Relaxed structures: F-43m AlSb(110) on Fm-3m CsF(100)

2 cells of AlSb(110) on 3 of CsF(100), with [1-10] along [011]; the film is strained by +2.4% and −3.5% in the plane and −0.1% along its normal. The learned potential PET-MAD placed the film on the substrate, for up to three pairs of terminations. DFT then relaxed up to 6 Å on each side of the interface, with the rest of the substrate held and the rest of the film rigid, and the same atoms of each slab alone.

The interface (22 Al, 21 Cs, 21 F and 22 Sb atoms), relaxed in r2SCAN+rVV10:
86
Lattice="4.2077 0 0 0 12.6233 0 0 0 57.6" pbc="T T F"
Cs 4.205 0.002 6.764
Cs 4.205 4.209 6.764
Cs 4.205 8.417 6.764
F 2.099 2.104 6.875
F 2.099 6.312 6.875
F 2.099 10.52 6.875
F 4.207 0.008 9.708
F 4.207 4.216 9.708
F 4.207 8.424 9.708
Cs 2.111 2.112 9.778
Cs 2.111 6.32 9.778
Cs 2.111 10.527 9.778
Cs 0 0 12.767
F 2.104 2.104 12.767
Cs 0 4.208 12.767
F 2.104 6.312 12.767
Cs 0 8.415 12.767
F 2.104 10.519 12.767
F 0 0 15.742
Cs 2.104 2.104 15.742
F 0 4.208 15.742
Cs 2.104 6.312 15.742
F 0 8.415 15.742
Cs 2.104 10.519 15.742
Cs 0 0 18.717
F 2.104 2.104 18.717
Cs 0 4.208 18.717
F 2.104 6.312 18.717
Cs 0 8.415 18.717
F 2.104 10.519 18.717
Cs 2.118 2.072 21.718
F 0.014 4.185 21.731
Cs 2.115 6.288 21.686
F 0.012 8.402 21.708
Cs 2.115 10.517 21.731
F 0.014 12.6 21.782
F 2.151 2.077 24.633
F 2.152 6.261 24.602
Cs 0.042 8.367 24.642
Cs 0.045 4.176 24.678
F 2.151 10.495 24.683
Cs 0.045 12.604 24.788
Sb 0.178 2.549 28.533
Sb 0.183 8.886 28.575
Al 2.281 3.881 29.348
Al 2.286 10.216 29.364
Al 0.178 1.258 30.891
Al 0.177 7.552 30.899
Sb 2.281 5.931 31.008
Sb 2.282 12.264 31.017
Sb 0.178 2.74 33.141
Sb 0.178 9.048 33.141
Al 2.282 4.359 33.182
Al 2.282 10.671 33.181
Al 0.18 1.213 35.34
Sb 2.281 5.915 35.34
Al 0.18 7.525 35.34
Sb 2.281 12.226 35.34
Sb 0.177 2.759 37.517
Al 2.284 4.369 37.517
Sb 0.177 9.071 37.517
Al 2.284 10.68 37.517
Al 0.18 1.213 39.693
Sb 2.281 5.915 39.693
Al 0.18 7.525 39.693
Sb 2.281 12.226 39.693
Sb 0.177 2.759 41.87
Al 2.284 4.369 41.87
Sb 0.177 9.071 41.87
Al 2.284 10.68 41.87
Al 0.18 1.213 44.046
Sb 2.281 5.915 44.046
Al 0.18 7.525 44.046
Sb 2.281 12.226 44.046
Sb 0.182 2.732 46.242
Al 2.287 4.35 46.199
Sb 0.182 9.044 46.242
Al 2.287 10.661 46.199
Sb 2.287 5.933 48.353
Sb 2.287 12.244 48.353
Al 0.185 1.244 48.492
Al 0.185 7.556 48.492
Al 2.282 3.874 49.988
Al 2.282 10.186 49.988
Sb 0.178 2.569 50.818
Sb 0.178 8.881 50.818

The strained slab of F-43m AlSb(110) alone (22 Al and 22 Sb atoms), relaxed in r2SCAN+rVV10:
44
Lattice="4.2077 0 0 0 12.6233 0 0 0 35.84" pbc="T T F"
Sb 0.177 2.561 6.797
Sb 0.177 8.871 6.798
Al 2.281 3.867 7.625
Al 2.282 10.178 7.625
Al 0.185 1.24 9.123
Al 0.185 7.551 9.124
Sb 2.288 5.93 9.258
Sb 2.288 12.242 9.258
Sb 0.18 2.732 11.371
Al 2.286 4.349 11.414
Sb 0.182 9.044 11.373
Al 2.287 10.661 11.416
Al 0.18 1.211 13.566
Sb 2.281 5.913 13.566
Al 0.18 7.523 13.566
Sb 2.281 12.225 13.566
Sb 0.177 2.757 15.743
Al 2.284 4.367 15.743
Sb 0.177 9.069 15.743
Al 2.284 10.678 15.743
Al 0.18 1.211 17.919
Sb 2.281 5.913 17.919
Al 0.18 7.523 17.919
Sb 2.281 12.225 17.919
Sb 0.177 2.757 20.096
Al 2.284 4.367 20.096
Sb 0.177 9.069 20.096
Al 2.284 10.678 20.096
Al 0.18 1.211 22.272
Sb 2.281 5.913 22.272
Al 0.18 7.523 22.272
Sb 2.281 12.225 22.272
Al 2.287 4.348 24.425
Al 2.287 10.659 24.425
Sb 0.182 2.73 24.468
Sb 0.182 9.042 24.468
Sb 2.287 5.931 26.579
Sb 2.287 12.242 26.579
Al 0.185 1.242 26.718
Al 0.185 7.554 26.718
Al 2.282 3.872 28.214
Al 2.282 10.184 28.214
Sb 0.178 2.567 29.044
Sb 0.178 8.879 29.044
